Relaxed crystal structures

CaPb(CO3)2 (R-3), relaxed in r2SCAN+rVV10:
{"group": "R-3", "cell": {"a": 5.144, "c": 17.306}, "sites": [["Ca", "3a", 0, 0, 0], ["Pb", "3b", 0, 0, 0.5], ["C", "6c", 0, 0, 0.2528], ["O", "18f", 0.0386, 0.2671, 0.7476]]}

PbAl2GeO6 (R-3), relaxed in r2SCAN+rVV10:
{"group": "R-3", "cell": {"a": 4.872, "c": 34.512}, "sites": [["Pb", "6c", 0, 0, 0.2043], ["Al", "6c", 0, 0, 0.3249], ["Ge", "6c", 0, 0, 0.062], ["Al", "6c", 0, 0, 0.4013], ["O", "18f", 0.6755, 0.9692, 0.0924], ["O", "18f", 0.6426, 0.6683, 0.0309]]}

Pb2Mn3Ge2O12 (R-3), relaxed in r2SCAN+rVV10:
{"group": "R-3", "cell": {"a": 4.969, "c": 36.491}, "sites": [["Pb", "6c", 0, 0, 0.4379], ["Ge", "6c", 0, 0, 0.1667], ["Mn", "3a", 0, 0, 0], ["Mn", "6c", 0, 0, 0.3333], ["O", "18f", 0.3333, 0.0421, 0.1955], ["O", "18f", 0.3343, 0.0015, 0.026]]}

Pb2Ge5O12 (R-3), relaxed in r2SCAN+rVV10:
{"group": "R-3", "cell": {"a": 4.973, "c": 38.504}, "sites": [["Pb", "6c", 0, 0, 0.4413], ["Ge", "6c", 0, 0, 0.1667], ["Ge", "3a", 0, 0, 0], ["Ge", "6c", 0, 0, 0.3335], ["O", "18f", 0.3333, 0.0414, 0.194], ["O", "18f", 0.3337, 0.001, 0.0248]]}

Pb2Pt5O12 (R-3), relaxed in r2SCAN+rVV10:
{"group": "R-3", "cell": {"a": 5.36, "c": 34.493}, "sites": [["Pb", "6c", 0, 0, 0.4373], ["Pt", "6c", 0, 0, 0.1667], ["Pt", "3a", 0, 0, 0], ["Pt", "6c", 0, 0, 0.3333], ["O", "18f", 0.3333, 0.0328, 0.1977], ["O", "18f", 0.334, 0.001, 0.0281]]}

Pb2GeSiO6 (R-3), relaxed in r2SCAN+rVV10:
{"group": "R-3", "cell": {"a": 4.887, "c": 42.229}, "sites": [["Pb", "6c", 0, 0, 0.8032], ["Pb", "6c", 0, 0, 0.6971], ["Ge", "6c", 0, 0, 0.0835], ["Si", "6c", 0, 0, 0.4168], ["O", "18f", 0.6527, 0.948, 0.1074], ["O", "18f", 0.6528, 0.7048, 0.0595]]}
